Relaxed point defects in LuAlO3 (Pnma)

Each is one defect in a periodic cell, named by the atoms that it adds and removes. Nearby atoms may have rearranged, and its site needn't be the most stable one. Unless it was free, the lattice is the bulk crystal's, which may come from another functional.

One interstitial Mg atom (Al16Lu16MgO48, charge -1, atomic moments summing to 0.8 μB), loosely relaxed in r2SCAN:
81
Lattice="0 0 10.188 -5.3296 -7.3072 5.094 5.3296 -7.3072 5.094" pbc="T T T"
Lu -0.196 -1.826 2.559
O 1.18 -3.283 3.624
O -1.29 -3.343 3.765
O -0.171 -5.525 4.697
Al 0.038 -7.339 5.134
Lu -2.491 -6.005 5.107
Al 0.015 -3.681 5.075
Lu 3.012 -5.424 5.188
O 0.115 -1.823 5.595
O 1.578 -6.912 6.118
O 1.573 -3.993 6.124
O -3.947 -7.082 6.324
O 4.17 -6.865 6.486
O -1.146 -3.93 6.585
O -1.091 -6.998 6.657
O 2.854 -9.123 7.086
O -2.478 -9.148 7.184
Al 2.708 -7.287 7.543
Lu 0.322 -5.469 7.503
Al -2.64 -10.955 7.674
Al -2.654 -7.342 7.72
Lu -0.402 -1.824 7.72
Lu -0.261 -9.154 7.806
O 2.536 -5.453 8.094
O -2.836 -5.521 8.169
O 1.126 -7.604 8.649
O 1.07 -3.3 8.643
O 1.133 -10.727 8.651
O -4.126 -7.734 8.777
O 4.067 -7.622 8.844
O -1.605 -3.321 9.127
O -1.541 -10.598 9.193
O -1.55 -7.703 9.191
O -0.147 -5.489 9.639
O -0.131 -12.794 9.676
Lu -2.994 -9.168 10.128
Al -0.024 -3.671 10.134
Al 0.021 -10.947 10.217
Mg 2.674 -10.699 10.173
Lu 2.609 -8.17 10.22
Al -5.263 -7.29 10.175
Al -0.041 -7.29 10.207
Lu -2.338 -5.499 10.279
Lu 2.925 -5.352 10.289
O 0.203 -9.109 10.646
O 0.084 -1.839 10.562
O -3.766 -6.962 11.24
O 1.527 -3.92 11.26
O 1.45 -11.507 11.355
O 1.392 -6.789 11.421
O -1.112 -4.059 11.569
O -1.092 -11.295 11.721
O 4.171 -7.004 11.67
O -1.119 -6.938 11.685
O -2.503 -9.143 12.256
O 2.727 -9.105 12.366
Al -2.608 -3.637 12.648
Lu 0.243 -12.848 12.709
Al -2.664 -10.946 12.743
Al -2.646 -7.343 12.685
Lu 0.214 -5.395 12.733
Al 2.604 -11.007 12.785
Lu -0.272 -9.138 12.773
Al 2.592 -7.252 12.853
O -2.758 -5.516 13.137
O 2.487 -5.451 13.263
O 1.049 -10.609 13.801
O 1.081 -7.694 13.843
O -4.194 -7.628 13.809
O -1.509 -7.749 14.193
O 3.741 -7.642 14.244
O -1.592 -10.597 14.283
O -0.145 -12.776 14.875
Lu 2.341 -9.159 15.163
Lu -3.003 -9.145 15.229
Al -0.003 -10.949 15.317
Al 5.272 -7.31 15.268
O 0.17 -9.145 15.838
O 1.595 -11.324 16.289
O -1.071 -11.316 16.854
Lu 0.364 -12.779 17.741

One interstitial Mg atom (Al16Lu16MgO48, charge +1, atomic moments summing to 0.9 μB), loosely relaxed in r2SCAN:
81
Lattice="0 0 10.188 -5.3296 -7.3072 5.094 5.3296 -7.3072 5.094" pbc="T T T"
Al 2.637 -3.637 2.558
Lu -0.333 -1.855 2.652
O 1.088 -3.282 3.59
O -1.554 -3.332 4.112
Mg -3.809 -5.469 4.545
O 0.02 -5.48 4.708
Al 0.068 -3.589 5.112
Lu 2.9 -5.482 5.179
O 0.164 -1.796 5.562
Lu -1.826 -5.483 5.786
O 1.624 -7.003 6.148
O -3.74 -6.88 6.097
O 1.622 -3.957 6.149
O 4.244 -6.949 6.63
O -0.954 -7.165 6.752
O -0.954 -3.796 6.751
O 2.804 -9.167 7.22
O -2.557 -9.132 7.162
Lu -0.335 -9.145 7.719
Al -2.695 -7.369 7.696
Al 2.673 -7.328 7.667
Lu 0.381 -5.482 7.652
Lu -0.335 -1.813 7.722
O -2.728 -5.481 8.065
O 2.541 -5.481 8.136
O -4.281 -7.628 8.637
O 1.065 -10.693 8.715
O 1.088 -7.684 8.706
O 1.088 -3.279 8.707
O -1.619 -10.546 9.165
O -1.616 -7.66 9.218
O 3.741 -7.689 9.168
O -1.615 -3.302 9.215
O -0.313 -12.787 9.619
O -0.145 -5.481 9.746
Lu 2.332 -9.174 10.108
Al -0.135 -10.879 10.209
Lu -2.992 -9.097 10.173
Al -0.001 -7.313 10.218
Al 5.301 -7.331 10.159
Al -0.001 -3.648 10.217
Lu -2.32 -5.481 10.293
Lu 2.94 -5.48 10.285
O 0.135 -9.133 10.695
O 0.135 -1.827 10.693
O 1.59 -11.386 11.193
O -3.76 -6.976 11.176
O 1.564 -6.942 11.238
O 1.562 -4.017 11.24
O -1.087 -11.319 11.724
O -1.076 -6.951 11.739
O 4.207 -6.988 11.692
O -1.076 -4.01 11.738
O -2.526 -9.101 12.315
O 2.773 -9.136 12.257
Lu 0.323 -12.79 12.691
Al 2.637 -7.324 12.746
Lu 0.315 -5.482 12.696
Al -2.657 -10.941 12.761
Al 2.634 -10.899 12.789
Lu -0.333 -9.101 12.843
Al -2.653 -7.277 12.756
Al -2.653 -3.683 12.753
O -2.884 -5.48 13.061
O 2.513 -5.48 13.21
O 1.049 -10.64 13.731
O 1.089 -7.678 13.777
O -4.265 -7.577 13.806
O -1.588 -10.581 14.261
O 3.711 -7.722 14.26
O -1.554 -7.63 14.302
O -0.167 -12.787 14.862
Lu -2.998 -9.093 15.2
Al -0.028 -10.936 15.253
Lu 2.337 -9.17 15.266
Al 0.07 -7.371 15.3
Al 5.199 -7.385 15.302
O 0.165 -9.165 15.749
O 1.569 -11.291 16.271
O -1.122 -11.28 16.787
Lu 0.243 -12.791 17.489

One interstitial S atom (Al16Lu16O48S, charge -2), loosely relaxed in r2SCAN:
81
Lattice="0 0 10.188 -5.3296 -7.3072 5.094 5.3296 -7.3072 5.094" pbc="T T T"
Lu -0.284 -1.865 2.666
O 1.108 -3.45 3.416
O -1.553 -3.298 4.018
O -0.189 -5.521 4.569
Al 0.15 -3.742 4.902
Lu 3.027 -5.588 5.132
Lu -2.39 -5.549 5.137
O 0.474 -1.958 5.254
O -3.718 -7.019 6.104
O 1.607 -7.02 6.117
O 1.658 -4.117 6.088
O -1.07 -7.002 6.626
O 4.271 -7.045 6.577
S -1.063 -3.984 6.743
O 2.849 -9.202 7.071
O -2.516 -9.159 7.229
Lu 0.293 -1.901 7.432
Al 2.72 -7.433 7.619
Al -2.678 -7.317 7.644
Lu 0.474 -5.689 7.633
Lu -0.31 -9.198 7.7
O 2.621 -5.581 8.067
O -2.9 -5.533 8.186
O -4.255 -7.651 8.612
O 1.1 -7.72 8.641
O 1.102 -10.665 8.668
O 1.137 -3.444 8.714
O -1.554 -10.692 9.15
O 3.746 -7.756 9.112
O -1.545 -7.646 9.133
O -1.753 -3.419 9.353
O -0.122 -12.854 9.719
O -0.123 -5.547 9.736
Lu -2.797 -9.149 10.06
Al 0.009 -11.026 10.2
Al 0.032 -7.369 10.185
Lu 2.967 -5.462 10.221
Al -0.047 -3.697 10.193
Al 0.002 -0.097 10.158
Lu 2.394 -9.233 10.291
Al 5.193 -7.388 10.275
Lu -2.345 -5.522 10.299
O 0.073 -9.186 10.616
O 0.177 -1.901 10.675
O 1.511 -11.419 11.232
O 1.617 -7.014 11.173
O 1.632 -4.046 11.188
O -3.812 -7.045 11.285
O 3.969 -8.542 11.512
O -1.072 -11.375 11.703
O -1.086 -7.046 11.703
O 4.211 -6.41 11.686
O -1.038 -4.122 11.738
O -2.605 -9.202 12.259
O 2.073 -9.235 12.55
Al 2.901 -7.445 12.586
Lu 0.414 -5.603 12.644
Lu 0.285 -12.904 12.684
Al -2.589 -11.057 12.719
Al -2.612 -3.673 12.712
Al 2.693 -3.737 12.721
Lu -0.199 -9.156 12.825
Al -2.625 -7.338 12.763
Al 2.415 -10.98 12.927
O -2.763 -5.525 13.194
O 2.519 -5.534 13.237
O 0.899 -10.791 13.848
O -4.183 -7.697 13.817
O 0.964 -7.579 13.816
O 3.759 -7.694 14.23
O -1.62 -10.653 14.272
O -1.617 -7.728 14.28
O -0.194 -12.849 14.769
Lu 2.301 -9.092 15.11
Al -0.039 -11.03 15.323
Lu -2.973 -9.213 15.273
Al -0.042 -7.327 15.287
O 0.143 -9.161 15.755
O 1.564 -11.394 16.341
O -1.047 -11.199 16.842
Lu 0.374 -12.709 17.788

One interstitial S atom (Al16Lu16O48S), loosely relaxed in r2SCAN:
81
Lattice="0 0 10.188 -5.3296 -7.3072 5.094 5.3296 -7.3072 5.094" pbc="T T T"
Al -2.662 -3.666 2.573
Lu -0.357 -1.858 2.736
O 1.079 -3.286 3.593
O -1.577 -3.327 4.107
O -0.098 -5.484 4.643
Al -0.007 -7.308 5.116
Al 0.041 -3.667 5.111
Lu -2.254 -5.418 5.195
Lu 2.901 -5.535 5.251
O 0.123 -1.833 5.553
O 1.587 -4.017 6.139
O -3.588 -7.041 6.157
O 1.576 -7.017 6.154
O 4.236 -7.098 6.705
O -1.022 -6.935 6.663
O -1.026 -4 6.66
O 2.806 -9.178 7.177
O -2.503 -9.109 7.155
Lu 0.359 -5.489 7.612
Al -2.663 -10.928 7.674
Lu -0.326 -9.077 7.707
Al 2.652 -7.366 7.688
Al -2.626 -7.291 7.676
Lu -0.311 -1.916 7.678
O -2.821 -5.456 8.138
O 2.561 -5.507 8.094
O 1.099 -10.523 8.693
O -4.273 -7.642 8.676
O 1.077 -7.646 8.701
O 1.084 -3.375 8.68
O -1.63 -10.3 9.139
O -0.613 -12.308 9.212
O 3.718 -7.691 9.221
O -1.594 -7.583 9.202
O -1.576 -3.307 9.209
O -0.122 -5.49 9.746
S 0.562 -13.112 10.081
Lu -3.023 -9.04 10.124
Al -0.122 -10.753 10.151
Lu 2.328 -9.163 10.192
Al 0.013 -7.291 10.224
Al 5.295 -7.313 10.195
Al 0.025 -3.711 10.229
Lu -2.301 -5.49 10.301
Lu 2.969 -5.492 10.272
Al -0.201 -0.394 10.265
O 0.148 -9.065 10.722
O 0.19 -1.979 10.795
O -3.737 -6.985 11.204
O 1.609 -4.054 11.243
O 1.691 -11.131 11.259
O 1.603 -6.943 11.252
O -1.083 -11.339 11.657
O -1.068 -6.962 11.739
O 4.255 -6.947 11.75
O -1.078 -4.05 11.737
O -2.472 -9.16 12.235
O 2.844 -9.102 12.333
Lu 0.339 -12.791 12.67
Al -2.648 -10.964 12.731
Lu 0.329 -5.492 12.679
Al 2.675 -10.94 12.782
Al -2.671 -7.344 12.768
Al 2.674 -7.293 12.779
Lu -0.321 -9.102 12.852
O -2.775 -5.499 13.153
O 2.466 -5.467 13.283
O -4.219 -7.944 13.744
O 1.059 -10.609 13.779
O 1.076 -7.667 13.793
O -1.58 -10.616 14.235
O -1.577 -7.665 14.277
O 3.693 -7.707 14.324
O -0.166 -12.795 14.856
Lu -2.962 -9.151 15.225
Lu 2.272 -9.188 15.225
Al -0.042 -10.955 15.27
O 0.104 -9.145 15.748
O 1.581 -11.307 16.291
O -1.095 -11.306 16.802
Lu 0.377 -12.763 17.552

One interstitial S atom (Al16Lu16O48S, charge +2), loosely relaxed in r2SCAN:
81
Lattice="0 0 10.188 -5.3296 -7.3072 5.094 5.3296 -7.3072 5.094" pbc="T T T"
Lu -0.248 -1.75 2.542
O 1.147 -3.276 3.541
O -1.359 -3.201 3.935
O -0.224 -5.48 4.611
Lu -2.517 -6.089 4.983
Al 0.159 -3.684 5.011
Al 0.044 -7.296 5.101
Lu 3.056 -5.46 5.16
S -2.437 -3.685 5.243
O 0.158 -1.857 5.601
O 1.599 -6.914 6.092
O 1.569 -4.054 6.102
O -3.856 -7.086 6.255
O -1.263 -3.919 6.47
O -1.112 -6.949 6.609
O 4.24 -6.935 6.585
O -2.497 -9.137 7.184
O 2.849 -9.092 7.17
Al -2.634 -10.957 7.647
Al 2.68 -7.263 7.588
Lu 0.329 -5.509 7.562
Al 2.658 -3.659 7.62
Lu -0.312 -9.131 7.746
Al -2.663 -7.305 7.702
Lu -0.356 -1.76 7.745
O 2.51 -5.463 8.109
O -2.83 -5.474 8.189
O 1.048 -7.573 8.623
O 1.03 -3.317 8.595
O 1.201 -10.573 8.747
O -4.239 -7.668 8.721
O 3.803 -7.53 9.108
O -1.596 -3.272 9.142
O -1.542 -10.607 9.181
O -1.587 -7.675 9.174
O -0.052 -12.776 9.701
O -0.194 -5.466 9.688
Lu -2.977 -9.131 10.093
Al -0.029 -3.664 10.149
Al 0 -10.933 10.219
Lu 2.316 -8.652 10.154
Al -5.308 -7.318 10.213
Al -0.076 -7.261 10.176
Lu -2.366 -5.47 10.324
Lu 3.035 -5.403 10.25
O 0.113 -1.841 10.582
O 0.173 -9.097 10.659
O -3.748 -6.986 11.218
O 1.573 -6.864 11.207
O 1.6 -3.973 11.177
O 1.455 -11.408 11.44
O -1.084 -11.328 11.718
O -1.072 -6.955 11.708
O 4.235 -6.984 11.715
O -1.07 -3.994 11.673
O -2.503 -9.164 12.229
O 2.75 -9.097 12.321
Al -2.651 -7.369 12.645
Lu 0.313 -5.456 12.653
Al -2.631 -3.615 12.671
Lu 0.267 -12.845 12.752
Lu -0.306 -9.143 12.806
Al 2.647 -7.262 12.785
Al 2.546 -10.937 12.912
O -2.768 -5.484 13.099
O 2.514 -5.456 13.215
O -4.165 -7.617 13.818
O 1.065 -7.63 13.758
O 1.048 -10.55 13.852
O -1.561 -7.77 14.221
O -1.599 -10.638 14.274
O 3.749 -7.611 14.267
O -0.101 -12.761 14.9
Lu -3.016 -9.253 15.232
Lu 2.338 -9.086 15.227
Al 0.007 -10.917 15.331
Al 5.306 -7.313 15.284
O 0.16 -9.098 15.804
O 1.589 -11.265 16.33
O -1.056 -11.289 16.84
Lu 0.351 -12.79 17.72

One interstitial S atom (Al16Lu16O48S, charge +4), loosely relaxed in r2SCAN:
81
Lattice="0 0 10.188 -5.3296 -7.3072 5.094 5.3296 -7.3072 5.094" pbc="T T T"
Lu -0.353 -1.899 2.607
O 1.078 -3.311 3.571
O -1.638 -3.387 4.111
O -0.18 -5.48 4.649
Lu -3.134 -5.481 4.662
Al 0.011 -3.721 5.026
Al 5.268 -7.35 5.142
Lu 2.997 -5.48 5.138
Al -0.042 -0.086 5.122
O 0.067 -1.953 5.65
O 1.617 -6.923 6.144
O 1.616 -4.038 6.146
O -3.742 -6.973 6.253
O 4.259 -6.968 6.63
S -1.843 -5.48 6.676
O -0.996 -6.745 6.863
O -0.994 -4.215 6.862
O -2.476 -9.175 7.139
O 2.794 -9.126 7.227
Al 2.732 -7.336 7.665
Lu -0.298 -9.214 7.811
Al -2.86 -7.589 7.786
Lu 0.691 -5.482 7.766
Lu -0.3 -1.747 7.811
O -2.662 -5.478 8.027
O 2.747 -5.481 8.177
O 1.123 -10.733 8.736
O -4.334 -7.736 8.716
O 1.083 -7.622 8.659
O 1.084 -3.339 8.661
O -1.595 -10.636 9.184
O -1.657 -7.722 9.171
O 3.761 -7.701 9.18
O -1.655 -3.238 9.17
O -0.043 -12.788 9.732
O -0.209 -5.48 9.734
Lu 2.356 -9.122 10.104
Al -0.061 -10.918 10.237
Lu -3.043 -9.215 10.21
Al -0.013 -7.31 10.191
Al -0.014 -3.651 10.19
Lu -2.347 -5.481 10.439
Lu 3.026 -5.481 10.352
O 0.15 -9.133 10.633
O 0.151 -1.827 10.633
O -3.776 -7.086 11.181
O 1.577 -6.948 11.21
O 1.576 -4.011 11.211
O 1.587 -11.293 11.347
O -1.071 -11.3 11.723
O -1.067 -6.997 11.712
O 4.24 -6.986 11.725
O -1.067 -3.965 11.712
O 2.853 -9.093 12.232
O -2.535 -9.142 12.321
Lu 0.175 -12.788 12.737
Al -2.665 -7.35 12.68
Al 2.647 -7.294 12.739
Lu 0.325 -5.481 12.651
Al 2.648 -3.667 12.739
Al -2.598 -10.932 12.758
Lu -0.351 -9.06 12.794
O -2.811 -5.481 12.8
Al 2.469 -10.678 12.88
O 2.532 -5.481 13.191
O 0.995 -10.532 13.811
O 1.078 -7.65 13.758
O -4.208 -7.536 13.828
O -1.568 -10.568 14.273
O -1.639 -7.575 14.3
O 3.733 -7.632 14.279
O -0.083 -12.787 14.892
Lu -2.972 -9.145 15.197
Al 0.011 -7.24 15.213
Al -0.041 -10.875 15.311
Lu 2.286 -9.053 15.304
O 0.066 -9.007 15.839
O 1.552 -11.182 16.276
O -1.09 -11.282 16.818
Lu 0.257 -12.789 17.582
Al 2.665 -10.919 17.773

One interstitial S atom (Al16Lu16O48S, charge +6), relaxed in r2SCAN:
81
Lattice="0 0 10.188 -5.3296 -7.3072 5.094 5.3296 -7.3072 5.094" pbc="T T T"
Lu -0.261 -1.727 2.501
O 1.078 -3.108 3.547
O -0.293 -5.587 4.371
O -1.532 -3.095 4.431
Al 0.996 -4.496 4.539
Lu -2.476 -5.651 5.08
Al -5.223 -7.242 5.176
Lu 3.266 -5.56 5.367
S -1.08 -2.857 5.794
O 0.102 -1.998 5.828
O 1.607 -6.955 6.065
O 1.694 -4.13 6.055
O -3.775 -6.973 6.237
O -0.96 -4.131 6.483
O -1.094 -6.887 6.572
O 4.313 -7.004 6.668
O -2.559 -9.101 7.168
O 2.802 -9.108 7.318
Al -2.685 -10.898 7.626
Al 2.69 -7.278 7.627
Al 2.652 -3.655 7.635
Lu -0.405 -9.13 7.677
Al -2.664 -7.289 7.659
Lu 0.372 -5.566 7.655
O 2.561 -5.495 8.065
Lu -0.224 -1.61 8.107
O -2.81 -5.483 8.165
O 0.973 -7.545 8.612
O 1.021 -3.377 8.61
O 1.096 -10.56 8.658
O -4.292 -7.669 8.784
O -1.635 -3.179 9.032
O -1.624 -7.656 9.135
O -1.575 -10.606 9.168
O 3.742 -7.624 9.232
O -0.015 -12.763 9.754
O -0.243 -5.461 9.811
Lu 2.057 -8.902 9.853
Lu -2.951 -9.114 10.096
Al -0.048 -3.641 10.149
Al 0.03 -10.933 10.214
Al -0.153 -7.306 10.164
Lu 2.96 -5.425 10.225
Lu -2.474 -5.525 10.298
O 0.124 -1.797 10.504
O 0.081 -9.1 10.661
O 1.643 -11.339 11.243
O 1.574 -6.937 11.236
O 1.534 -4.003 11.229
O -3.871 -6.991 11.278
O -1.029 -11.298 11.745
O 3.241 -9.427 11.734
O -1.208 -7.015 11.653
O -1.144 -3.867 11.711
O 4.168 -6.897 11.809
O -2.633 -9.161 12.261
Lu 0.143 -5.521 12.351
Lu 0.317 -12.771 12.725
Al -2.7 -7.328 12.725
Lu -0.412 -9.147 12.812
Al 2.494 -11.048 12.861
Al 2.596 -7.047 12.851
O -2.778 -5.392 13.121
O 2.21 -5.338 13.525
O 1.029 -10.562 13.743
O 1.138 -7.789 13.7
O -4.148 -7.513 13.881
O -1.61 -7.702 14.225
O -1.631 -10.631 14.26
O 3.71 -7.566 14.282
O -0.159 -12.722 14.846
Lu -2.939 -9.172 15.228
Al -0.034 -7.337 15.234
Al -0.052 -14.457 15.297
Al -0.061 -10.918 15.281
Lu 2.277 -9.081 15.253
O 0.086 -9.121 15.749
O 1.525 -11.258 16.245
O -1.15 -11.314 16.829
Al 2.543 -10.926 17.679
Lu 0.309 -12.726 17.766

One interstitial S atom (Al16Lu16O48S, charge -1, atomic moments summing to 0.9 μB), loosely relaxed in r2SCAN:
81
Lattice="0 0 10.188 -5.3296 -7.3072 5.094 5.3296 -7.3072 5.094" pbc="T T T"
Lu -0.29 -1.874 2.592
O 1.138 -3.342 3.502
O -1.533 -3.276 4.011
O -0.142 -5.496 4.568
Al 0.134 -3.673 4.962
Lu -2.367 -5.569 5.124
Lu 3.007 -5.557 5.115
O 0.37 -1.85 5.53
O -3.724 -7.017 6.112
O 1.63 -7.015 6.116
O 1.677 -4.091 6.073
O -1.051 -7.011 6.628
O 4.273 -7.044 6.562
S -1.071 -4.04 6.744
O 2.843 -9.187 7.106
O -2.496 -9.172 7.165
Al 2.745 -7.402 7.625
Al -2.665 -7.338 7.647
Lu 0.497 -5.69 7.629
Al 2.712 -3.717 7.628
Lu -0.326 -9.196 7.707
Lu -0.097 -1.838 7.733
O 2.631 -5.57 8.112
O -2.922 -5.561 8.202
O -4.24 -7.725 8.632
O 1.109 -7.73 8.646
O 1.099 -10.674 8.654
O 1.134 -3.4 8.68
O -1.566 -10.679 9.14
O -1.552 -7.685 9.139
O 3.785 -7.748 9.133
O -1.69 -3.363 9.291
O -0.151 -12.859 9.683
O -0.12 -5.541 9.716
Lu -2.871 -9.162 10.12
Lu 2.299 -9.214 10.097
Al -0.011 -11.037 10.19
Al 0.009 -7.364 10.191
Al -5.283 -7.344 10.187
Al 0.01 -3.71 10.181
Al 0.029 -0.052 10.161
Lu -2.306 -5.496 10.286
Lu 3.037 -5.52 10.28
O 0.075 -9.193 10.606
O 0.189 -1.88 10.608
O 1.497 -11.46 11.214
O -3.673 -6.975 11.206
O 1.596 -6.998 11.181
O 1.624 -4.052 11.195
O 3.573 -8.702 11.638
O -1.082 -11.386 11.696
O -1.04 -7.016 11.713
O 4.368 -6.703 11.668
O -1.014 -4.065 11.723
O -2.506 -9.181 12.281
O 2.017 -9.311 12.573
Lu 0.384 -5.56 12.644
Lu 0.265 -12.888 12.667
Al 2.729 -7.406 12.653
Al -2.606 -7.34 12.723
Al -2.604 -3.678 12.707
Al 2.692 -3.708 12.715
Lu -0.243 -9.164 12.821
Al 2.397 -11.042 12.895
O -2.732 -5.505 13.178
O 2.55 -5.536 13.174
O 0.901 -10.799 13.842
O -4.165 -7.648 13.775
O 1.032 -7.569 13.804
O 3.785 -7.758 14.18
O -1.609 -10.663 14.281
O -1.582 -7.696 14.271
O -0.151 -12.849 14.78
Lu -2.95 -9.193 15.218
Lu 2.303 -9.133 15.151
Al -0.035 -11.025 15.32
Al -0.01 -7.314 15.283
O 0.142 -9.164 15.751
O 1.597 -11.357 16.322
O -1.048 -11.304 16.826
Lu 0.41 -12.76 17.756

One interstitial S atom (Al16Lu16O48S, charge +1, atomic moments summing to 0.8 μB), loosely relaxed in r2SCAN:
81
Lattice="0 0 10.188 -5.3296 -7.3072 5.094 5.3296 -7.3072 5.094" pbc="T T T"
Lu -0.263 -1.763 2.557
O 1.084 -3.293 3.576
O -1.428 -3.164 3.892
O -0.25 -5.479 4.65
Lu -2.47 -6.049 5.013
Al 0.049 -7.31 5.11
Al 0.035 -3.672 5.119
Lu 3.041 -5.444 5.188
O 0.098 -1.817 5.589
O 1.592 -6.908 6.095
O 1.595 -4.007 6.097
O -3.838 -7.074 6.237
O -1.099 -6.984 6.626
O 4.238 -6.925 6.575
O -0.978 -3.906 6.776
O 2.834 -9.097 7.127
O -2.525 -9.142 7.198
Al 2.675 -7.276 7.582
Lu 0.339 -5.491 7.556
Al -2.663 -10.955 7.664
Lu -0.334 -9.111 7.73
Al -2.668 -7.314 7.705
Lu -0.344 -1.827 7.747
Al -2.665 -3.669 7.754
O 2.529 -5.454 8.096
O -2.823 -5.495 8.17
O 0.993 -10.681 8.523
O -4.234 -7.668 8.716
O 1.099 -7.613 8.658
O 1.094 -3.299 8.663
O 3.837 -7.514 9.062
O -1.59 -10.596 9.189
O -1.585 -7.688 9.19
O -1.601 -3.294 9.213
O -0.086 -12.781 9.699
O -0.16 -5.477 9.685
Lu -3.035 -9.154 10.095
S 2.667 -10.955 10.205
Al -0.03 -10.926 10.17
Al -5.301 -7.288 10.204
Al -0.044 -7.283 10.175
Lu 3.027 -5.371 10.246
Al -0.017 -3.667 10.176
Lu 2.46 -8.577 10.252
Lu -2.33 -5.479 10.305
O 0.249 -9.118 10.635
O 0.12 -1.838 10.602
O -3.75 -6.978 11.212
O 1.571 -6.846 11.237
O 1.59 -3.979 11.21
O 1.427 -11.431 11.406
O -1.079 -11.311 11.71
O -1.054 -6.974 11.71
O 4.19 -6.968 11.677
O -1.064 -4.016 11.683
O -2.496 -9.151 12.222
O 2.767 -9.098 12.369
Lu 0.273 -12.835 12.736
Al -2.661 -10.952 12.714
Al -2.65 -7.361 12.652
Lu 0.298 -5.449 12.691
Lu -0.288 -9.152 12.783
Al 2.66 -7.243 12.815
O -2.758 -5.497 13.096
O 2.504 -5.45 13.248
O 1.074 -10.574 13.799
O -4.168 -7.626 13.812
O 1.062 -7.622 13.762
O -1.555 -7.762 14.229
O -1.58 -10.622 14.262
O 3.76 -7.618 14.265
O -0.108 -12.758 14.881
Lu -3.016 -9.235 15.232
Lu 2.336 -9.109 15.179
Al 0.023 -10.926 15.301
Al 5.308 -7.312 15.279
O 0.164 -9.115 15.791
O 1.608 -11.294 16.267
O -1.085 -11.294 16.814
Lu 0.351 -12.764 17.726
Al 2.674 -10.923 17.728

One interstitial S atom (Al16Lu16O48S, charge +3, atomic moments summing to 0.8 μB), loosely relaxed in r2SCAN:
81
Lattice="0 0 10.188 -5.3296 -7.3072 5.094 5.3296 -7.3072 5.094" pbc="T T T"
Lu -0.251 -1.744 2.536
O 1.106 -3.28 3.53
O -1.439 -3.156 4.047
O -0.244 -5.477 4.594
Lu -2.519 -6.217 4.91
Al 0.176 -3.689 5.023
Al 0.066 -7.294 5.094
Al 5.312 -7.299 5.116
Al 0.012 -0.022 5.126
Lu 3.058 -5.472 5.151
S -2.462 -3.838 5.268
O 0.164 -1.877 5.619
O 1.609 -6.924 6.093
O 1.567 -4.081 6.11
O -3.872 -7.029 6.276
O -1.329 -3.927 6.44
O -1.111 -6.949 6.596
O 4.237 -6.935 6.598
O -2.526 -9.126 7.185
O 2.846 -9.092 7.199
Al -2.647 -10.956 7.64
Al 2.686 -7.26 7.603
Lu 0.345 -5.526 7.586
Al 2.662 -3.667 7.615
Lu -0.344 -9.113 7.722
Al -2.674 -7.282 7.695
Lu -0.325 -1.73 7.763
O 2.522 -5.467 8.112
O -2.839 -5.44 8.178
O 1.036 -7.566 8.618
O 1.033 -3.316 8.598
O -4.248 -7.66 8.723
O 1.215 -10.549 8.779
O 3.789 -7.545 9.132
O -1.568 -10.604 9.167
O -1.598 -7.645 9.163
O -1.579 -3.25 9.165
O -0.034 -12.758 9.709
O -0.198 -5.454 9.709
Lu -2.987 -9.117 10.075
Lu 2.288 -8.704 10.126
Al -0.048 -10.911 10.184
Al -0.077 -7.259 10.174
Al -0.024 -3.656 10.165
Lu -2.372 -5.467 10.326
Lu 3.044 -5.428 10.256
O 0.14 -9.092 10.638
O 0.126 -1.828 10.589
O -3.751 -6.993 11.212
O 1.586 -6.898 11.189
O 1.603 -3.978 11.173
O 1.521 -11.271 11.41
O -1.052 -11.328 11.714
O -1.072 -6.954 11.702
O 4.259 -6.978 11.733
O -1.056 -3.961 11.727
O -2.509 -9.178 12.21
O 2.783 -9.108 12.288
Al -2.643 -7.389 12.607
Lu 0.327 -5.47 12.641
Lu 0.266 -12.836 12.773
Lu -0.306 -9.148 12.795
Al 2.661 -7.272 12.769
Al 2.57 -10.902 12.957
O -2.767 -5.477 13.076
O 2.52 -5.458 13.205
O 1.046 -10.553 13.84
O -4.126 -7.606 13.841
O 1.085 -7.636 13.752
O -1.527 -7.813 14.191
O -1.591 -10.658 14.261
O 3.765 -7.604 14.269
O -0.092 -12.768 14.907
Lu -3.005 -9.293 15.23
Al 0.005 -10.915 15.327
Lu 2.342 -9.068 15.253
O 0.162 -9.097 15.798
O 1.584 -11.255 16.328
O -1.056 -11.276 16.841
Lu 0.347 -12.784 17.717
Al 2.678 -10.919 17.761
